Relaxed structures from a DFT study of As on Hf's site in HfO2 (P21/c)

They can include metastable forms and reference structures, such as a clean host or a free molecule. Learned potentials proposed many of the starting structures, and made any amorphous part.

A periodic cell (AsHf47O96, net moment 1 μB), relaxed in HSE06:
144
Lattice="-4.2489 10.3633 -5.2169 4.2489 10.3633 5.2169 11.0918 -5.1816 -5.2374" pbc="T T T"
Hf 7.731 5.366 -8.904
O 6.169 6.517 -7.96
O 6.666 3.863 -7.734
O 6.657 9.03 -7.739
O 8.51 11.202 -7.102
O 8.48 0.867 -7.033
O 3.373 6.057 -7.041
O 8.474 6.052 -7.046
Hf 5.08 4.973 -6.75
Hf 5.073 10.149 -6.756
Hf 7.313 2.382 -6.311
Hf 2.186 7.559 -6.308
Hf 7.31 7.564 -6.316
O 9.033 -1.733 -6.039
O 3.904 3.477 -6.017
O 9.03 3.464 -6.044
O 3.906 8.645 -6.029
O 9.028 8.646 -6.036
O -1.215 8.662 -6.009
O 0.633 11.579 -5.367
O 5.746 11.618 -5.36
O 10.885 -3.938 -5.349
O 5.743 1.257 -5.341
O 10.855 1.25 -5.348
O 0.625 6.44 -5.331
O 5.739 6.439 -5.342
O 10.84 6.441 -5.324
O 10.865 11.605 -5.349
O 6.22 3.924 -5.119
O 1.105 9.093 -5.105
O 6.215 9.107 -5.121
O 8.065 12.052 -4.461
O 8.053 1.719 -4.433
O 2.947 6.879 -4.426
O 8.044 6.903 -4.433
O 2.941 12.082 -4.434
O -2.185 12.155 -4.422
Hf 9.765 2.817 -4.159
Hf 4.65 13.172 -4.15
Hf 9.763 13.159 -4.152
Hf 9.759 -2.374 -4.143
Hf 4.652 2.805 -4.141
Hf -0.455 7.991 -4.132
Hf 4.641 8.003 -4.139
Hf 9.763 7.984 -4.133
Hf 6.866 0.221 -3.703
Hf 11.971 0.218 -3.735
Hf 1.763 5.393 -3.7
Hf 6.877 5.399 -3.71
Hf 11.985 5.402 -3.714
Hf 1.717 10.628 -3.701
Hf 6.874 10.574 -3.707
Hf 11.986 10.58 -3.705
Hf 6.872 15.751 -3.707
O 8.588 -0.875 -3.427
O 3.455 4.27 -3.37
O 8.593 4.314 -3.429
O -1.63 9.519 -3.426
O 3.458 9.493 -3.421
O 8.586 9.486 -3.411
O 3.481 14.674 -3.418
O 8.592 14.657 -3.422
O 10.433 1.322 -2.759
O 5.301 1.339 -2.739
O 0.198 6.505 -2.723
O 5.297 6.509 -2.725
O 10.423 6.515 -2.724
O 0.207 11.691 -2.666
O 5.315 11.698 -2.742
O 10.424 11.708 -2.734
O 5.318 16.88 -2.729
O 5.781 -1.332 -2.5
O 0.667 3.835 -2.507
O 10.896 3.835 -2.514
O 5.789 3.854 -2.508
O 0.664 9.02 -2.5
O 5.784 9.025 -2.509
O 10.898 9.032 -2.49
O 5.792 14.212 -2.51
O 0.782 14.339 -2.351
O 2.49 0.893 -1.811
O 7.617 0.881 -1.825
O 2.504 6.038 -1.804
O 12.734 6.048 -1.821
O 7.619 6.06 -1.826
O 7.626 11.249 -1.829
O 2.524 11.265 -1.825
O 2.54 16.46 -1.819
Hf 4.219 -0.217 -1.525
Hf -0.902 4.969 -1.528
Hf 4.258 5.003 -1.536
Hf 9.332 4.956 -1.532
Hf 9.334 10.148 -1.528
Hf -0.872 10.181 -1.528
Hf 4.205 10.152 -1.547
Hf -0.838 15.305 -1.501
Hf 4.219 15.333 -1.535
Hf 1.241 2.351 -1.152
Hf 11.567 2.346 -1.123
Hf 6.41 2.373 -1.072
Hf 1.329 7.558 -1.093
Hf 6.449 7.559 -1.082
Hf 11.55 7.552 -1.094
Hf 6.439 12.74 -1.098
Hf 1.308 12.756 -1.112
Hf 1.339 17.918 -1.091
O 13.274 3.44 -0.829
O 8.144 3.472 -0.808
O 3.038 8.646 -0.806
O 8.156 8.651 -0.804
O 3.059 13.828 -0.804
O 3.01 3.455 -0.749
O 9.988 6.43 -0.119
O 4.87 6.454 -0.12
O 4.878 11.621 -0.126
O 0.244 3.917 0.102
O 5.309 3.943 0.086
O 10.478 3.912 0.091
O 0.25 9.107 0.111
O 5.351 9.11 0.106
O 10.467 9.1 0.111
O 5.365 14.291 0.106
O 0.23 19.463 0.12
O 0.225 14.277 0.163
O 2.083 6.872 0.787
O 7.18 6.891 0.792
O 12.308 6.889 0.785
O 2.069 12.076 0.792
O 7.189 12.072 0.784
O 2.069 17.27 0.81
As 3.487 2.871 0.884
Hf 3.793 7.985 1.08
Hf 8.889 7.979 1.083
Hf 3.772 13.169 1.053
Hf 5.98 5.359 1.536
Hf 6.01 10.574 1.507
O 2.681 4.219 1.749
O 2.604 9.477 1.81
O 7.717 9.49 1.799
O 2.612 14.676 1.807
O 4.436 6.529 2.494
O 4.419 11.688 2.48
O 4.923 9.035 2.72
Hf 3.344 10.123 3.688

A periodic cell (AsHf47O96, charge +1), relaxed in HSE06:
144
Lattice="-4.2489 10.3633 -5.2169 4.2489 10.3633 5.2169 11.0918 -5.1816 -5.2374" pbc="T T T"
Hf 7.766 5.392 -8.906
O 6.183 6.51 -7.954
O 6.643 3.841 -7.729
O 6.624 9.029 -7.717
O 8.502 0.89 -7.085
O 8.483 11.247 -7.057
O 3.368 6.068 -7.043
O 8.498 6.062 -7.041
Hf 5.09 4.974 -6.75
Hf 5.074 10.155 -6.742
Hf 7.326 2.375 -6.331
Hf 2.191 7.555 -6.318
Hf 7.316 7.569 -6.316
O 9.018 -1.725 -6.037
O 3.897 3.484 -6.022
O 9.024 3.471 -6.019
O -1.313 8.637 -5.981
O 3.881 8.664 -6.012
O 9.016 8.658 -6.022
O 10.831 1.236 -5.352
O 5.749 1.265 -5.378
O 10.857 -3.979 -5.336
O 5.738 6.447 -5.35
O 10.874 6.449 -5.342
O 0.596 6.462 -5.331
O 0.636 11.622 -5.349
O 5.736 11.636 -5.328
O 6.224 3.927 -5.125
O 1.039 9.113 -5.12
O 6.204 9.11 -5.104
O 8.103 12.032 -4.457
O 8.054 1.704 -4.449
O 2.916 6.901 -4.426
O 8.065 6.883 -4.443
O -2.154 12.032 -4.443
O 2.926 12.102 -4.413
Hf 4.67 2.811 -4.158
Hf 9.763 7.994 -4.158
Hf 9.757 -2.389 -4.139
Hf 9.769 2.799 -4.14
Hf -0.413 8.003 -4.085
Hf 4.644 7.99 -4.137
Hf -0.467 13.162 -4.136
Hf 4.618 13.211 -4.109
Hf 9.768 13.182 -4.149
Hf 6.876 0.208 -3.717
Hf 11.966 0.191 -3.704
Hf 1.762 5.388 -3.701
Hf 6.881 5.402 -3.716
Hf 12.028 5.381 -3.69
Hf 1.763 10.592 -3.696
Hf 6.865 10.586 -3.701
Hf 12.01 10.559 -3.737
Hf 6.865 15.763 -3.7
O 8.577 -0.886 -3.414
O 3.468 4.292 -3.426
O 8.587 4.285 -3.402
O -1.623 9.47 -3.372
O 3.464 9.493 -3.404
O 8.566 9.462 -3.402
O 8.578 14.653 -3.411
O 3.412 14.717 -3.325
O 5.315 6.511 -2.76
O 10.442 11.673 -2.826
O 5.287 1.315 -2.743
O 10.408 1.328 -2.727
O 0.185 6.506 -2.725
O 10.455 6.504 -2.739
O 0.192 11.675 -2.727
O 5.309 11.722 -2.732
O 5.283 16.882 -2.72
O 5.783 -1.335 -2.501
O 0.657 3.804 -2.501
O 5.785 3.836 -2.517
O 10.916 3.841 -2.496
O 0.692 9.027 -2.487
O 5.77 9.044 -2.48
O 10.916 9.03 -2.526
O 0.671 14.168 -2.506
O 5.735 14.252 -2.475
O 2.509 0.856 -1.828
O 7.615 0.894 -1.827
O 2.492 6.036 -1.819
O 12.77 6.027 -1.813
O 7.64 6.08 -1.844
O 2.51 11.257 -1.811
O 7.632 11.266 -1.838
O 2.291 16.65 -1.756
Hf 9.337 10.141 -1.552
Hf -0.875 15.347 -1.585
Hf 4.218 -0.207 -1.544
Hf -0.894 4.949 -1.516
Hf 4.215 4.955 -1.547
Hf 9.338 4.965 -1.536
Hf 4.204 10.136 -1.503
Hf -0.881 10.153 -1.501
Hf 4.174 15.371 -1.498
Hf 1.324 2.348 -1.077
Hf 6.439 2.383 -1.095
Hf 11.55 2.361 -1.09
Hf 1.324 7.543 -1.08
Hf 11.565 7.539 -1.109
Hf 6.455 7.559 -1.111
Hf 1.32 12.739 -1.09
Hf 6.435 12.756 -1.117
As 1.443 18.001 -0.876
O 3.03 3.453 -0.809
O 8.129 3.508 -0.766
O 13.266 3.484 -0.772
O 3.04 8.627 -0.8
O 8.147 8.68 -0.792
O 3 13.887 -0.765
O -0.045 16.952 -0.325
O 4.898 6.459 -0.201
O 9.989 6.437 -0.125
O 4.879 11.643 -0.132
O 0.232 3.892 0.116
O 5.329 3.942 0.098
O 10.458 3.92 0.127
O 0.252 9.104 0.131
O 10.471 9.101 0.091
O 0.212 14.346 0.104
O 5.332 14.306 0.099
O 0.365 19.404 0.133
O 5.334 9.11 0.18
O 2.057 17.332 0.742
O 2.027 6.886 0.783
O 7.189 6.887 0.772
O 12.297 6.887 0.782
O 2.086 12.075 0.808
O 7.196 12.068 0.766
Hf 3.778 7.892 1.091
Hf 8.898 7.98 1.068
Hf 3.796 13.151 1.084
Hf 5.944 5.434 1.487
Hf 6.063 10.601 1.484
O 2.528 4.207 1.832
O 2.705 9.469 1.838
O 7.722 9.469 1.821
O 2.622 14.684 1.798
O 4.237 6.259 2.223
O 4.472 11.607 2.487
O 4.951 8.632 2.951
Hf 3.39 10.083 3.716

A periodic cell (AsHf47O96, charge -5), relaxed in HSE06:
144
Lattice="-4.2489 10.3633 -5.2169 4.2489 10.3633 5.2169 11.0918 -5.1816 -5.2374" pbc="T T T"
O 5.965 6.647 -7.791
O 6.453 3.697 -7.664
O 6.706 9.07 -7.739
O 8.48 0.816 -7.057
O 3.308 6.015 -7.013
O 8.497 11.271 -7.048
Hf 5.142 4.991 -6.792
Hf 5.091 10.121 -6.775
O 8.378 6.053 -6.6
Hf 7.433 2.435 -6.395
Hf 2.173 7.548 -6.314
Hf 7.233 7.545 -6.301
O -1.085 8.376 -6.252
O 8.987 -1.693 -6.016
O 3.893 3.484 -6.015
O 3.913 8.62 -6.034
O 9.004 8.656 -6.017
O 8.938 3.589 -5.744
O 10.74 -3.815 -5.497
O 5.782 1.296 -5.392
O 10.823 11.527 -5.365
O 10.834 1.255 -5.348
O 0.658 6.374 -5.336
O 5.701 6.436 -5.259
O 10.861 6.416 -5.309
O 0.641 11.645 -5.35
O 5.725 11.616 -5.338
O 6.227 3.953 -5.091
O 1.155 9.071 -5.135
O 6.189 9.135 -5.111
O 8.079 1.683 -4.418
O 2.927 6.91 -4.407
O 2.913 12.062 -4.421
O 8.039 12.086 -4.425
O -2.128 12.267 -4.446
Hf 4.692 2.817 -4.169
O 7.94 7.038 -4.23
Hf -0.513 7.958 -4.158
Hf -0.425 13.221 -4.152
Hf 9.833 -2.471 -4.131
Hf 9.766 2.835 -4.086
Hf 9.742 7.947 -4.143
Hf 4.639 7.99 -4.137
As -2.054 10.282 -4.054
Hf 4.624 13.135 -4.141
Hf 9.788 13.207 -4.146
Hf 11.989 10.543 -3.755
Hf 6.897 0.215 -3.719
Hf 11.984 0.226 -3.721
Hf 1.763 5.392 -3.693
Hf 6.869 5.41 -3.687
Hf 11.966 5.375 -3.722
Hf 1.658 10.546 -3.686
Hf 6.889 10.581 -3.708
Hf 6.863 15.762 -3.685
O 3.488 14.676 -3.462
O 8.603 -0.907 -3.415
O 3.499 4.326 -3.432
O 3.462 9.505 -3.43
O 8.614 9.531 -3.435
O 8.537 14.678 -3.427
O 8.561 4.32 -3.324
O -1.873 8.485 -2.82
O 10.443 11.613 -2.81
O 5.331 1.333 -2.748
O 10.426 1.322 -2.716
O 0.214 6.481 -2.723
O 5.303 6.537 -2.702
O 10.384 6.481 -2.72
O 5.319 11.689 -2.736
O 0.223 11.792 -2.682
O 5.269 16.881 -2.732
O 5.789 -1.341 -2.507
O 0.681 3.829 -2.492
O 5.787 3.847 -2.503
O 10.872 3.851 -2.47
O 0.723 9.04 -2.503
O 5.787 9.035 -2.514
O 10.89 8.973 -2.519
O 0.683 14.248 -2.495
O 5.757 14.196 -2.49
O 12.715 6.066 -1.852
O 2.47 16.31 -1.859
O 2.503 0.872 -1.822
O 7.631 0.855 -1.818
O 2.515 6.079 -1.817
O 2.511 11.237 -1.824
O 7.629 11.236 -1.813
O 7.569 6.008 -1.719
Hf -1.137 10.138 -1.684
Hf 4.205 10.154 -1.558
Hf 9.38 10.178 -1.558
Hf -0.896 4.94 -1.513
Hf 4.223 4.983 -1.541
Hf 9.315 4.967 -1.487
Hf -0.909 15.304 -1.515
Hf 4.199 15.315 -1.529
Hf 4.148 -0.271 -1.447
Hf 6.436 2.347 -1.111
Hf 1.311 2.352 -1.059
Hf 11.548 2.379 -1.077
Hf 11.573 7.543 -1.093
Hf 1.283 7.586 -1.094
Hf 6.448 7.577 -1.091
Hf 1.297 12.706 -1.073
Hf 6.466 12.754 -1.087
Hf 1.297 17.89 -1.132
O 8.159 3.415 -0.814
O 3.068 3.505 -0.847
O 13.116 3.575 -0.78
O 3.044 8.652 -0.813
O 8.172 8.65 -0.83
O 3.05 13.796 -0.812
O 4.877 6.451 -0.116
O 9.975 6.458 -0.109
O 4.895 11.61 -0.144
O 0.095 19.243 -0.107
O 0.251 3.945 0.112
O 5.389 3.944 0.085
O 10.418 3.93 0.131
O 5.359 9.114 0.073
O 10.463 9.128 0.096
O 0.254 14.232 0.113
O 5.355 14.257 0.124
O 0.297 9.02 0.194
O 2.118 17.067 0.627
O 2.087 6.892 0.782
O 12.282 6.897 0.794
O 7.167 6.955 0.823
O 2.106 12.019 0.78
O 7.201 12.096 0.79
Hf 3.784 8.003 1.067
Hf 8.904 8.017 1.092
Hf 3.796 13.142 1.081
Hf 6.014 5.403 1.505
Hf 6.019 10.58 1.496
O 2.641 4.367 1.787
O 2.605 9.464 1.832
O 7.755 9.543 1.774
O 2.608 14.6 1.826
O 4.463 11.674 2.442
O 4.436 6.541 2.479
O 4.964 9.047 2.644
Hf 3.377 10.138 3.724

A periodic cell (AsHf47O96, charge -4, net moment 1 μB), relaxed in HSE06:
144
Lattice="-4.2489 10.3633 -5.2169 4.2489 10.3633 5.2169 11.0918 -5.1816 -5.2374" pbc="T T T"
O 5.993 6.64 -7.79
O 6.475 3.697 -7.651
O 6.71 9.064 -7.739
O 8.482 0.84 -7.058
O 3.318 6.015 -7.01
O 8.491 11.252 -7.034
Hf 5.153 4.99 -6.788
Hf 5.096 10.12 -6.769
O 8.306 5.942 -6.474
Hf 7.349 2.386 -6.351
Hf 2.186 7.544 -6.313
Hf 7.232 7.543 -6.29
O -1.117 8.409 -6.212
O 8.988 -1.688 -6.01
O 3.899 3.477 -6.014
O 3.913 8.619 -6.026
O 9.02 8.611 -6.048
O 8.952 3.47 -5.797
O 10.758 -3.812 -5.492
O 5.757 1.273 -5.37
O 10.821 11.554 -5.358
O 10.837 1.258 -5.347
O 0.661 6.37 -5.343
O 5.694 6.434 -5.252
O 10.844 6.416 -5.322
O 0.635 11.64 -5.342
O 5.741 11.616 -5.337
O 6.224 3.937 -5.082
O 1.121 9.081 -5.126
O 6.197 9.128 -5.117
O 8.051 1.677 -4.379
O 2.919 6.919 -4.397
O 2.919 12.076 -4.418
O 8.048 12.107 -4.412
O -2.161 12.287 -4.428
Hf 4.68 2.816 -4.154
O 7.922 7.077 -4.2
Hf -0.486 7.913 -4.172
Hf -0.419 13.24 -4.154
Hf 9.84 -2.469 -4.125
Hf 9.761 2.806 -4.082
Hf 4.644 7.987 -4.132
Hf 9.738 7.952 -4.137
Hf 4.638 13.141 -4.148
Hf 9.816 13.219 -4.138
As -1.994 10.372 -4.008
Hf 6.887 0.192 -3.694
Hf 11.985 0.225 -3.721
Hf 1.766 5.385 -3.694
Hf 6.879 5.411 -3.695
Hf 11.971 5.375 -3.717
Hf 11.986 10.542 -3.743
Hf 1.694 10.556 -3.682
Hf 6.893 10.591 -3.711
Hf 6.873 15.761 -3.686
O 8.629 9.553 -3.453
O 3.491 14.678 -3.468
O 8.603 -0.914 -3.405
O 3.495 4.328 -3.428
O 8.59 4.34 -3.369
O 3.47 9.51 -3.43
O 8.56 14.688 -3.433
O -1.835 8.593 -2.923
O 10.441 11.62 -2.785
O 5.319 1.327 -2.732
O 10.427 1.315 -2.712
O 0.21 6.485 -2.729
O 5.301 6.532 -2.699
O 10.393 6.483 -2.725
O 5.317 11.693 -2.738
O 0.204 11.774 -2.716
O 5.278 16.88 -2.734
O 5.78 -1.346 -2.497
O 0.676 3.839 -2.498
O 5.789 3.846 -2.503
O 10.889 3.841 -2.478
O 5.789 9.036 -2.516
O 10.889 8.975 -2.514
O 0.695 9.056 -2.525
O 0.682 14.242 -2.498
O 5.765 14.196 -2.496
O 2.481 16.329 -1.865
O 7.621 0.837 -1.796
O 2.485 0.866 -1.808
O 2.505 6.075 -1.81
O 12.72 6.058 -1.843
O 2.506 11.239 -1.822
O 7.62 11.225 -1.807
O 7.569 5.993 -1.724
Hf -1.161 10.124 -1.557
Hf 4.214 10.156 -1.553
Hf 9.365 10.162 -1.556
Hf 4.15 -0.259 -1.461
Hf -0.904 4.946 -1.509
Hf 4.225 4.988 -1.54
Hf 9.324 4.967 -1.499
Hf -0.909 15.307 -1.512
Hf 4.2 15.31 -1.539
Hf 6.438 2.349 -1.108
Hf 1.305 2.375 -1.077
Hf 11.566 2.382 -1.071
Hf 11.577 7.543 -1.089
Hf 1.284 7.597 -1.102
Hf 6.447 7.569 -1.098
Hf 1.29 12.708 -1.084
Hf 6.466 12.755 -1.087
Hf 1.292 17.89 -1.124
O 8.175 3.407 -0.834
O 3.071 3.497 -0.847
O 13.188 3.54 -0.791
O 8.173 8.636 -0.839
O 3.038 8.657 -0.817
O 3.039 13.799 -0.817
O 4.871 6.452 -0.113
O 9.979 6.452 -0.112
O 4.889 11.61 -0.144
O 0.186 19.312 -0.042
O 5.39 3.947 0.085
O 10.438 3.931 0.121
O 0.251 3.951 0.109
O 5.357 9.112 0.074
O 10.461 9.117 0.103
O 0.245 14.245 0.11
O 5.349 14.256 0.119
O 0.255 9.053 0.16
O 2.125 17.053 0.633
O 2.066 6.917 0.79
O 12.289 6.898 0.798
O 7.167 6.952 0.814
O 2.085 12.033 0.777
O 7.191 12.098 0.8
Hf 3.779 8.003 1.069
Hf 8.903 8.006 1.089
Hf 3.785 13.146 1.074
Hf 6.017 5.41 1.505
Hf 6.013 10.578 1.496
O 2.651 4.384 1.78
O 2.608 9.478 1.823
O 7.749 9.536 1.777
O 2.6 14.6 1.834
O 4.457 11.682 2.44
O 4.432 6.537 2.485
O 4.951 9.042 2.654
Hf 3.392 10.149 3.727

A periodic cell (AsHf47O96, charge -3), relaxed in HSE06:
144
Lattice="-4.2489 10.3633 -5.2169 4.2489 10.3633 5.2169 11.0918 -5.1816 -5.2374" pbc="T T T"
O 5.932 6.68 -7.757
O 6.473 3.679 -7.655
O 6.713 9.086 -7.727
O 8.48 0.856 -7.059
O 3.3 6.006 -7.007
O 8.483 11.26 -7.031
Hf 5.141 4.992 -6.798
O 8.475 6.036 -6.755
Hf 5.097 10.132 -6.763
Hf 7.29 2.358 -6.345
Hf 2.198 7.544 -6.313
Hf 7.276 7.519 -6.33
O 9.05 3.4 -6.105
O -1.175 8.611 -6.071
O 8.954 -1.651 -6.013
O 3.896 3.491 -6.013
O 3.907 8.627 -6.026
O 9.025 8.651 -6.04
O 10.606 -3.751 -5.47
O 5.736 1.255 -5.358
O 10.852 1.266 -5.356
O 0.623 6.428 -5.333
O 5.719 6.414 -5.255
O 10.873 6.439 -5.33
O 10.861 11.543 -5.341
O 0.607 11.623 -5.325
O 5.721 11.62 -5.35
O 6.233 3.921 -5.087
O 1.128 9.106 -5.125
O 6.196 9.113 -5.119
O 8.047 1.725 -4.418
O 2.917 6.904 -4.399
O 2.917 12.083 -4.418
O 8.025 12.083 -4.433
O 7.98 6.985 -4.322
As -2.967 10.575 -4.311
Hf 4.659 2.819 -4.158
Hf 9.764 2.808 -4.172
Hf -0.435 7.983 -4.152
Hf 9.746 7.976 -4.151
O -2.228 12.345 -4.222
Hf 4.64 13.161 -4.151
Hf 9.803 -2.423 -4.109
Hf 4.651 7.977 -4.138
Hf -0.437 13.222 -4.108
Hf 9.749 13.186 -4.125
Hf 6.896 0.209 -3.71
Hf 11.988 0.222 -3.72
Hf 1.754 5.38 -3.678
Hf 6.86 5.405 -3.696
Hf 11.984 5.395 -3.706
Hf 1.731 10.567 -3.687
Hf 6.87 10.576 -3.724
Hf 11.993 10.567 -3.724
Hf 6.863 15.768 -3.7
O -1.432 9.661 -3.553
O 8.595 4.332 -3.458
O 8.599 -0.868 -3.409
O 3.471 4.302 -3.398
O 3.477 9.502 -3.425
O 8.593 9.51 -3.44
O 3.475 14.677 -3.43
O 8.545 14.69 -3.433
O 10.413 1.348 -2.751
O 10.413 11.61 -2.766
O 5.348 1.335 -2.745
O 0.193 6.505 -2.727
O 5.286 6.522 -2.692
O 10.394 6.499 -2.743
O 0.213 11.732 -2.698
O 5.305 11.693 -2.746
O 5.272 16.883 -2.734
O 5.796 -1.341 -2.514
O 0.668 3.804 -2.484
O 5.776 3.847 -2.491
O 10.883 3.85 -2.525
O 0.707 9.009 -2.509
O 5.787 9.024 -2.515
O 10.89 8.998 -2.521
O 0.689 14.23 -2.479
O 5.765 14.201 -2.512
O 2.668 1.011 -1.967
O 7.617 0.856 -1.801
O 2.492 6.049 -1.792
O 7.588 6.014 -1.777
O 12.71 6.066 -1.842
O 2.511 11.233 -1.81
O 7.617 11.232 -1.837
O 2.496 16.376 -1.792
Hf 4.222 -0.215 -1.551
Hf 9.341 10.145 -1.555
Hf -0.89 4.933 -1.507
Hf 4.21 4.958 -1.509
Hf 9.328 4.967 -1.544
Hf -0.976 10.195 -1.539
Hf 4.225 10.153 -1.543
Hf -0.905 15.329 -1.505
Hf 4.218 15.321 -1.528
Hf 6.434 2.363 -1.098
Hf 11.548 2.39 -1.103
Hf 1.313 7.573 -1.089
Hf 6.43 7.553 -1.093
Hf 11.569 7.558 -1.092
Hf 1.33 12.736 -1.068
Hf 6.469 12.75 -1.108
Hf 1.307 17.931 -1.098
Hf 1.353 2.264 -1.007
O 8.156 3.437 -0.837
O 3.065 3.467 -0.781
O 13.153 3.545 -0.8
O 8.154 8.627 -0.836
O 3.05 8.652 -0.811
O 3.064 13.808 -0.802
O 4.862 6.442 -0.099
O 9.965 6.439 -0.137
O 4.891 11.624 -0.134
O 0.091 19.248 -0.039
O 5.389 3.945 0.113
O 10.428 3.933 0.099
O 0.236 3.96 0.119
O 0.233 9.115 0.109
O 5.362 9.111 0.078
O 10.449 9.119 0.094
O 0.263 14.25 0.123
O 5.362 14.284 0.116
O 7.219 12.066 0.726
O 2.058 6.949 0.81
O 7.172 6.917 0.806
O 12.24 6.939 0.816
O 2.1 12.061 0.802
O 2.064 17.304 0.82
Hf 3.79 8.007 1.084
Hf 8.909 7.985 1.065
Hf 3.813 13.153 1.1
Hf 6.007 5.41 1.533
Hf 6.034 10.591 1.495
O 2.686 4.435 1.78
O 2.618 9.493 1.824
O 7.744 9.485 1.776
O 2.625 14.655 1.799
O 4.451 6.551 2.505
O 4.484 11.653 2.473
O 4.973 9.047 2.673
Hf 3.385 10.161 3.72

A periodic cell (AsHf47O96, charge -2, net moment 1 μB), relaxed in HSE06:
144
Lattice="-4.2489 10.3633 -5.2169 4.2489 10.3633 5.2169 11.0918 -5.1816 -5.2374" pbc="T T T"
O 5.978 6.647 -7.796
O 6.505 3.697 -7.677
O 6.708 9.069 -7.736
O 8.476 0.86 -7.049
O 3.315 6.014 -7.015
O 8.491 11.262 -7.046
Hf 5.139 4.985 -6.8
O 8.534 6.082 -6.84
Hf 5.1 10.126 -6.767
Hf 7.286 2.367 -6.338
Hf 2.205 7.546 -6.318
Hf 7.289 7.517 -6.333
O 9.04 3.422 -6.079
O 8.986 -1.682 -6.029
O 3.903 3.48 -6.011
O -1.194 8.628 -6.038
O 3.911 8.629 -6.03
O 9.017 8.669 -6.02
O 10.737 -3.802 -5.489
O 10.853 1.261 -5.353
O 5.735 1.255 -5.347
O 0.622 6.44 -5.332
O 5.729 6.417 -5.273
O 10.879 6.442 -5.318
O 10.859 11.547 -5.341
O 0.615 11.621 -5.328
O 5.719 11.615 -5.349
O 6.237 3.923 -5.096
O 1.118 9.108 -5.119
O 6.205 9.112 -5.12
O 8.046 1.72 -4.415
O 2.924 6.909 -4.409
O 8.004 6.954 -4.353
O 2.918 12.085 -4.417
O 8.032 12.07 -4.438
O -2.168 12.207 -4.351
Hf 4.663 2.818 -4.154
Hf 9.759 2.805 -4.159
Hf 9.811 -2.437 -4.125
Hf -0.428 7.966 -4.149
Hf 4.661 7.98 -4.142
Hf 9.748 7.985 -4.145
As -2.93 10.546 -4.07
Hf -0.419 13.208 -4.12
Hf 4.644 13.16 -4.147
Hf 9.752 13.182 -4.138
Hf 6.895 0.204 -3.705
Hf 11.99 0.218 -3.715
Hf 1.767 5.394 -3.691
Hf 6.863 5.403 -3.698
Hf 11.983 5.4 -3.701
Hf 1.746 10.567 -3.685
Hf 6.87 10.575 -3.717
Hf 11.985 10.569 -3.723
Hf 6.867 15.761 -3.703
O -1.447 9.631 -3.466
O 8.604 -0.885 -3.421
O 3.476 4.31 -3.404
O 8.594 4.326 -3.446
O 3.482 9.5 -3.426
O 8.586 9.497 -3.42
O 3.478 14.681 -3.431
O 8.549 14.676 -3.429
O 10.411 11.62 -2.759
O 5.323 1.33 -2.733
O 10.413 1.338 -2.748
O 0.196 6.507 -2.727
O 5.293 6.521 -2.701
O 10.398 6.506 -2.733
O 0.216 11.728 -2.7
O 5.308 11.692 -2.743
O 5.281 16.882 -2.733
O 5.793 -1.342 -2.509
O 0.677 3.839 -2.493
O 5.78 3.844 -2.495
O 10.88 3.847 -2.52
O 0.708 9.013 -2.497
O 5.79 9.022 -2.511
O 10.897 9.007 -2.519
O 0.689 14.229 -2.488
O 5.771 14.199 -2.508
O 2.542 0.912 -1.836
O 7.617 0.851 -1.807
O 7.594 6.024 -1.782
O 2.501 6.056 -1.804
O 12.714 6.067 -1.84
O 2.512 11.23 -1.807
O 7.615 11.233 -1.821
O 2.498 16.386 -1.792
Hf 4.221 -0.217 -1.535
Hf -0.907 4.955 -1.511
Hf 4.22 4.966 -1.518
Hf 9.329 4.967 -1.538
Hf 9.34 10.148 -1.547
Hf -0.925 10.185 -1.486
Hf 4.229 10.153 -1.541
Hf -0.904 15.323 -1.509
Hf 4.221 15.328 -1.534
Hf 1.311 2.372 -1.092
Hf 6.441 2.36 -1.1
Hf 11.539 2.38 -1.102
Hf 1.324 7.565 -1.086
Hf 6.437 7.557 -1.091
Hf 11.563 7.559 -1.093
Hf 1.334 12.74 -1.074
Hf 6.466 12.751 -1.097
Hf 1.3 17.934 -1.091
O 8.155 3.439 -0.833
O 3.053 3.477 -0.792
O 13.139 3.544 -0.799
O 3.052 8.65 -0.809
O 8.157 8.633 -0.821
O 3.062 13.811 -0.816
O 4.87 6.442 -0.104
O 9.973 6.442 -0.127
O 4.891 11.624 -0.137
O 0.086 19.273 -0.057
O 0.251 3.943 0.109
O 5.378 3.939 0.11
O 10.43 3.93 0.102
O 0.238 9.11 0.122
O 5.362 9.114 0.086
O 10.46 9.113 0.098
O 0.262 14.253 0.12
O 5.36 14.295 0.111
O 2.072 6.922 0.801
O 7.173 6.922 0.811
O 12.275 6.91 0.795
O 2.097 12.067 0.799
O 7.198 12.087 0.783
O 2.057 17.312 0.83
Hf 3.792 8.001 1.08
Hf 8.907 7.99 1.072
Hf 3.802 13.164 1.079
Hf 6.012 5.412 1.534
Hf 6.017 10.584 1.505
O 2.651 4.361 1.794
O 2.608 9.486 1.817
O 7.74 9.501 1.792
O 2.629 14.673 1.795
O 4.447 6.543 2.501
O 4.471 11.691 2.454
O 4.952 9.05 2.675
Hf 3.352 10.143 3.709
